Relaxed surfaces of Ag (P63/mmc)

Miller indices refer to the conventional cell with roughly a = 2.9 Å, c = 4.8 Å. A slab's termination, or an adsorbate's site, needn't be the most stable one. Unless it was free, the lattice is the bulk crystal's, which may come from another functional.

A (0001) slab (Ag4), relaxed in r2SCAN:
4
Lattice="2.8977 0 0 -1.4489 2.5095 0 0 0 21.5453" pbc="T T F"
Ag 0 1.673 7.229
Ag 1.449 0.837 9.588
Ag 0 1.673 11.958
Ag 1.449 0.837 14.317

A (0001) slab with H added as an adsorbate (Ag12H), relaxed in r2SCAN with the first 6 atoms held:
13
Lattice="0 5.019 0 -4.3466 2.5095 0 0 0 21.5453" pbc="T T F"
Ag -2.898 1.673 5.979
Ag 0 1.673 5.979
Ag -1.449 4.183 5.979
Ag -1.449 0.837 8.338
Ag -2.898 3.346 8.338
Ag 0 3.346 8.338
Ag -2.898 1.673 10.656
Ag 0 1.673 10.756
Ag -1.449 4.183 10.756
Ag -1.466 0.846 13.102
Ag -2.898 3.326 13.102
Ag -4.329 5.865 13.102
H -2.898 1.673 14.083

A (0001) slab with H added as an adsorbate (Ag12H), relaxed in r2SCAN with the first 6 atoms held:
13
Lattice="0 5.019 0 -4.3466 2.5095 0 0 0 21.5453" pbc="T T F"
Ag -2.898 1.673 5.979
Ag 0 1.673 5.979
Ag -1.449 4.183 5.979
Ag -1.449 0.837 8.338
Ag -2.898 3.346 8.338
Ag 0 3.346 8.338
Ag -2.895 1.672 10.673
Ag -0.005 1.693 10.733
Ag -1.469 4.176 10.733
Ag -1.44 0.831 13.053
Ag -2.878 3.338 13.104
Ag -4.33 5.842 13.104
H -3.633 2.097 14.209

A (0001) slab with H added as an adsorbate (Ag12H), relaxed in r2SCAN with the first 6 atoms held:
13
Lattice="0 5.019 0 -4.3466 2.5095 0 0 0 21.5453" pbc="T T F"
Ag -2.898 1.673 5.979
Ag 0 1.673 5.979
Ag -1.449 4.183 5.979
Ag -1.449 0.837 8.338
Ag -2.898 3.346 8.338
Ag 0 3.346 8.338
Ag -2.898 1.675 10.727
Ag -4.345 4.181 10.727
Ag -1.451 4.181 10.727
Ag -1.449 0.837 13.091
Ag -2.898 3.346 13.055
Ag 0 3.346 13.091
H -2.898 3.346 14.702
